Mg2ZnI6 (C2/m)

This crystal was built from Mg2CdI6 (C2/m; itself a constructed crystal) by replacing Cd by Zn.

Method
Structure relaxed by HSE06+D3 in the program VASP. Relaxed separately: r2SCAN+D3(BJ) (our DFT code) and the machine-learned potential PET-OMat-S+D3(BJ).

Computing times, on virtual CPUs of a shared AMD EPYC server
Method | k-points | One run
HSE06+D3 (VASP) | 3×2×3 | not given
r2SCAN+D3(BJ) (our DFT code) | 6×3×6 | 1.7 min on 1 CPU
r2SCAN+D4 (our DFT code) | 6×3×6 | 61 s on 1 CPU
SCAN0 (VASP) | 3×2×3 | not given
PET-OMat-S+D3(BJ) | n/a | under 1 s on 1 CPU
One run is the wall time to compute the 9-atom cell from scratch, at fixed geometry with those k-points, plus any analysis of its bands, orbitals and charges, which differs between methods. Semilocal runs correct the energies, forces and stresses of HSE06+D3 (VASP) for a coarse k-mesh, and a single run's time leaves them out.

Spin-orbit coupling is left out of the properties listed below, though the crystal holds I. The formation energy's elemental references include the I2 molecule. HSE06+D3 (VASP): In tests on layered crystals, this functional mostly had a layer's own lattice within 1%, but put the layers 2 to 3% too far apart. The HSE06+D3 k-mesh is coarse, which can put its gap about 0.1 eV off.

Structure
data_Mg2ZnI6
_symmetry_space_group_name_H-M 'C2/m'
_symmetry_Int_Tables_number 12
_cell_length_a 18.484
_cell_length_b 4.117
_cell_length_c 8.523
_cell_angle_alpha 90
_cell_angle_beta 105.98
_cell_angle_gamma 90
loop_
_atom_site_label
_atom_site_fract_x
_atom_site_fract_y
_atom_site_fract_z
Mg1 0.6664 0 0.3323
Zn1 0 0 0
I1 0.1609 0 0.0893
I2 0.1697 0 0.5752
I3 0.5029 0 0.2347

Properties
Property | HSE06+D3 | r2SCAN+D3(BJ) | PET-OMat-S+D3(BJ)
Band gap (eV) | 3.37 | 2.77 | n/a
Formation energy (eV/atom) | n/a | −1.250 | −1.169
Volume per atom (Å³) | 34.65 | 33.70 | 32.89
Bulk modulus (GPa) | n/a | n/a | 18

In HSE06+D3 the gap is indirect; the valence edge is mainly I p. SCAN0 typically makes a semiconductor's gap 0.7 eV too wide. The hybrid SCAN0 in the program VASP disagrees on the band gap, giving 4.36 eV. Local-orbital LDA in the program CP2K has no result, as its relaxation didn't settle in 14 steps.

Stability
At 0 K, HSE06+D3 finds no imaginary vibration at the zone centre.